Relaxed surfaces of GaAlO3 (C2/c)

Miller indices refer to the conventional cell with roughly a = 9.3 Å, b = 8.5 Å, c = 5.1 Å, beta = 99.2°. A slab's termination, or an adsorbate's site, needn't be the most stable one. Unless it was free, the lattice is the bulk crystal's, which may come from another functional.

A (110) slab (8 Al, 8 Ga and 24 O atoms), relaxed in r2SCAN:
40
Lattice="5.001 0 0 0.6772 6.2685 0 0 0 26.1551" pbc="T T F"
O 1.048 3.473 6.954
O 4.693 0.343 7.538
Al 0.404 2.056 7.69
Ga 1.224 4.985 7.916
O 3.807 2.477 8.29
O 3.015 5.411 8.407
Al 3.163 0.794 8.654
O 1.511 1.57 9.019
Ga 3.721 3.965 9.344
O 0.511 4.424 9.641
O 3.888 0.746 10.304
Ga 0.633 1.268 10.594
O 2.853 3.554 10.892
Al 1.253 4.368 11.359
O 2.061 6.067 11.401
Ga 3.135 0.167 11.881
O 0.441 2.625 11.857
O 4.706 4.925 12.279
Al 3.749 3.359 12.499
O 2.924 1.677 12.942
O 2.077 4.051 13.213
Al 1.252 2.368 13.657
O 0.296 0.803 13.876
O 4.56 3.102 14.298
Ga 1.866 5.56 14.274
Al 3.748 1.359 14.796
O 3.617 5.929 14.754
O 2.148 2.173 15.263
Ga 4.368 4.459 15.561
O 1.113 4.982 15.852
O 4.49 1.304 16.514
Ga 1.28 1.762 16.811
O 3.49 4.157 17.136
Al 1.838 4.933 17.501
O 1.986 0.316 17.748
O 1.194 3.25 17.865
Ga 3.777 0.743 18.239
Al 4.597 3.671 18.465
O 5.31 5.384 18.617
O 3.953 2.254 19.201

A (22-1) slab (16 Al, 16 Ga and 48 O atoms), relaxed in r2SCAN:
80
Lattice="6.305 0 0 -0.4635 11.2265 0 0 0 25.2984" pbc="T T F"
O 5.204 6.757 6.957
O 3.826 9.581 7.158
Ga 5.205 8.495 7.376
O -0.069 10.209 7.645
Al 4.496 11.007 7.944
O 3.234 0.571 8.006
O 5.444 1.61 8.008
O 2.076 3.096 8.342
Al 3.731 2.251 8.454
Ga 5.276 5.894 8.553
Ga 1.462 10.615 8.593
O 4.278 4.201 8.711
O 0.873 5.698 8.733
Al 2.445 4.801 8.918
Ga 0.605 2.131 9
O 3.119 6.534 9.21
O 5.887 7.886 9.249
Al 1.416 7.371 9.276
O 1.966 9.085 9.537
O 4.487 10.58 9.749
O 1.273 0.653 9.938
O 3.901 2.149 10.244
O 0.057 3.296 10.364
Ga 5.248 9.091 10.526
Al 4.596 3.794 10.657
O 2.729 4.558 10.763
O 5.05 5.66 10.774
Ga 4.287 0.528 10.969
Al 3.338 6.429 11.075
O 1.512 7.137 11.133
O 3.831 8.247 11.431
Al 2.032 9.019 11.42
Ga 1.414 3.532 11.59
O 0.323 9.714 11.566
Al 1.159 0.303 11.785
Ga 0.075 6.225 11.923
O 2.538 10.791 11.912
O 5.709 0.847 12.112
O 1.801 1.975 12.396
O 4.506 3.514 12.494
O 0.725 4.749 12.804
O 3.429 6.289 12.903
O 5.827 7.416 13.186
Ga 5.156 2.039 13.376
O 2.229 8.699 13.387
Al 4.071 7.961 13.513
Ga 3.816 4.731 13.708
O 4.444 9.776 13.732
O 1.4 0.017 13.868
Al 2.736 10.471 13.879
O 3.718 1.127 14.166
Al 1.892 1.835 14.223
Ga 0.944 7.735 14.33
O 0.181 2.604 14.524
O 2.502 3.705 14.535
Al 0.634 4.47 14.642
Ga 5.824 10.399 14.773
O 5.174 4.968 14.934
O 1.329 6.114 15.054
O 3.958 7.61 15.36
O 0.28 8.91 15.55
O 2.801 10.405 15.761
O 5.649 0.377 16.049
Al 3.815 0.893 16.022
O 2.112 1.729 16.089
Ga 4.626 6.133 16.298
Al 2.786 3.463 16.38
O 4.358 2.566 16.565
O 0.953 4.063 16.587
Ga -0.045 2.37 16.745
Ga 3.306 8.875 16.705
Al 1.5 6.012 16.844
O 3.155 5.168 16.956
O -0.213 6.654 17.29
O 1.996 7.692 17.293
Al 0.272 8.483 17.354
O 4.836 9.281 17.653
Ga -0.438 10.996 17.922
O 0.941 9.909 18.14
O 0.027 1.506 18.342

A (201) slab (16 Al, 16 Ga and 48 O atoms), relaxed in r2SCAN:
80
Lattice="8.4737 0 0 -4.2369 7.3202 0 0 0 27.6964" pbc="T T F"
O 0.836 4.73 7.748
O -2.211 4.67 8.136
O 3.551 4.755 8.195
Ga -0.706 5.771 8.321
Al 2.146 5.925 8.502
Al 4.974 5.919 8.526
O -1.994 7.189 8.485
O 0.67 7.111 8.56
O 3.549 7.12 8.648
Ga 0.774 3.317 8.853
Ga 3.602 0.978 9.281
O -0.809 2.581 9.285
O 2.246 2.537 9.606
O 4.815 2.591 9.699
Al -2.083 3.852 9.827
Al 3.527 3.971 9.873
Ga 7.631 0.921 10.081
O -0.688 5.075 10.143
O 2.119 5.157 10.161
O 4.981 5.184 10.267
O 0.752 0.732 11.042
O 3.514 0.822 11.218
O 6.273 0.69 11.283
Ga 0.713 5.158 11.293
Al 4.991 2.031 11.515
Al 1.99 2.029 11.556
O 6.291 3.306 11.629
O 3.468 3.292 11.747
Ga -3.37 6.337 11.714
O 0.748 3.37 11.891
O 3.492 6.105 12.621
Ga -0.835 3.143 12.824
O 0.703 6.175 12.818
O -2.002 6.074 12.864
Al 3.482 0.097 13.037
Al 6.49 0.101 13.055
O 2.194 1.395 13.279
O 4.954 1.354 13.324
Ga 3.416 4.378 13.251
O -0.779 1.444 13.54
O 5.016 4.123 14.157
Ga 0.821 1.189 14.446
O -0.718 4.213 14.372
O 2.043 4.172 14.418
Al -2.254 5.466 14.641
Al 0.755 5.47 14.659
O 2.002 6.813 14.832
Ga 5.072 2.424 14.872
O -0.703 6.712 14.879
O -3.492 6.783 15.075
O 3.489 2.197 15.805
O 0.769 2.275 15.949
Ga 3.37 6.55 15.982
O 6.419 2.261 16.068
Al 2.247 3.538 16.14
Al -0.754 3.536 16.181
Ga 3.524 0.409 16.403
O -2.036 4.877 16.413
O 0.723 4.745 16.479
O 3.485 4.835 16.654
O 7.729 0.383 17.43
O 2.118 0.41 17.536
O 4.925 0.492 17.554
Ga 5.079 4.646 17.615
Al 0.71 1.596 17.823
Al 6.32 1.715 17.87
O -0.578 2.976 17.997
O 1.991 3.03 18.091
O 5.046 2.986 18.411
Ga 0.634 4.589 18.416
Ga 3.463 2.25 18.844
O 4.925 5.767 19.048
O -0.67 5.776 19.136
O 1.994 5.698 19.211
Al -2.146 6.963 19.194
Al 3.5 6.968 19.17
Ga 0.706 7.116 19.375
O 0.686 0.812 19.502
O 6.448 0.897 19.56
O 3.401 0.837 19.948

A (100) slab (12 Al, 12 Ga and 36 O atoms), relaxed in r2SCAN:
60
Lattice="5.001 0 0 0 8.4737 0 0 0 26.7167" pbc="T T F"
O 3.171 0.747 7.404
O 0.67 7.727 7.404
Ga 1.394 0.906 7.591
O 0.304 2.279 7.606
O 2.804 6.195 7.606
Ga 3.895 7.567 7.591
O 2.894 3.502 7.808
O 0.393 4.972 7.808
Al 3.756 2.124 8.628
Al 1.251 3.571 8.56
Al 3.751 4.903 8.56
Al 1.256 6.35 8.628
O 2.046 2.008 9.504
O 4.547 6.466 9.504
O 4.564 3.491 9.736
O 2.063 4.983 9.736
O 4.478 0.771 9.856
O 1.978 7.703 9.856
Ga 1.203 0.791 10.532
Ga 3.703 7.683 10.532
Ga 4.415 3.409 11.565
Ga 1.914 5.065 11.565
O 1.177 3.459 12.146
O 3.678 5.015 12.146
O 1.1 0.71 12.38
O 3.514 2.041 12.367
O 1.013 6.433 12.367
O 3.601 7.764 12.38
Al 4.428 0.78 13.358
Al 1.927 2.269 13.358
Al 4.428 6.205 13.358
Al 1.927 7.694 13.358
O 2.755 0.71 14.337
O 0.341 2.041 14.35
O 2.842 6.433 14.35
O 0.254 7.764 14.337
O 2.678 3.459 14.57
O 0.177 5.015 14.57
Ga 4.441 3.409 15.151
Ga 1.941 5.065 15.151
Ga 2.652 0.791 16.184
Ga 0.152 7.683 16.184
O 4.378 0.771 16.861
O 1.877 7.703 16.861
O 4.292 3.491 16.98
O 1.791 4.983 16.98
O 1.808 2.008 17.212
O 4.309 6.466 17.212
Al 0.099 2.124 18.089
Al 2.599 6.35 18.089
Al 2.604 3.571 18.157
Al 0.104 4.903 18.157
O 0.961 3.502 18.909
O 3.461 4.972 18.909
Ga 2.461 0.906 19.126
O 3.551 2.279 19.11
O 1.051 6.195 19.11
Ga 4.961 7.567 19.126
O 0.684 0.747 19.313
O 3.185 7.727 19.313
